Relaxed structures: Fm-3m NaCl(100) on Fm-3m AgBr(100)

1 cell of NaCl(100) on 1 of AgBr(100), with [01-1] along [011]; the film is strained by +3.4% and +3.4% in the plane and −1.2% along its normal. The learned potential PET-MAD placed the film on the substrate, for up to three pairs of terminations. DFT then relaxed up to 6 Å on each side of the interface, with the rest of the substrate held and the rest of the film rigid, and the same atoms of each slab alone.

The interface (8 Ag, 8 Br, 7 Cl and 7 Na atoms), relaxed in r2SCAN+rVV10:
30
Lattice="4.0586 0 0 0 4.0586 0 0 0 53.76" pbc="T T F"
Br 4.055 0.018 7.07
Ag 2.028 2.046 7.369
Ag 0.006 0.01 9.928
Br 2.035 2.041 10.143
Br 0 0 12.961
Ag 2.029 2.029 12.961
Ag 0 0 15.831
Br 2.029 2.029 15.831
Br 0 0 18.7
Ag 2.029 2.029 18.7
Ag 0 0 21.57
Br 2.029 2.029 21.57
Ag 2.082 2.016 24.415
Br 0.046 4.048 24.458
Br 2.082 2.024 27.301
Ag 0.052 4.053 27.342
Na 2.098 2.022 30.178
Cl 0.066 4.052 30.164
Cl 2.098 2.022 32.933
Na 0.067 4.048 32.916
Na 2.104 2.027 35.679
Cl 0.075 4.056 35.679
Cl 2.104 2.027 38.422
Na 0.075 4.056 38.422
Na 2.104 2.027 41.165
Cl 0.075 4.056 41.165
Na 0.087 0.002 43.931
Cl 2.103 2.024 43.899
Na 2.107 2.025 46.605
Cl 0.076 4.052 46.706

The strained slab of Fm-3m NaCl(100) alone (7 Cl and 7 Na atoms), relaxed in r2SCAN+rVV10:
14
Lattice="4.0586 0 0 0 4.0586 0 0 0 30.24" pbc="T T F"
Cl 0.084 4.057 6.836
Na 2.114 2.028 6.935
Cl 2.112 2.029 9.644
Na 0.083 4.058 9.614
Cl 0.083 0.002 12.378
Na 2.112 2.031 12.378
Na 0.083 0.002 15.121
Cl 2.112 2.031 15.121
Cl 0.083 0.002 17.864
Na 2.112 2.031 17.864
Na 0.095 0.007 20.629
Cl 2.111 2.029 20.598
Na 2.116 2.03 23.304
Cl 0.085 4.056 23.404
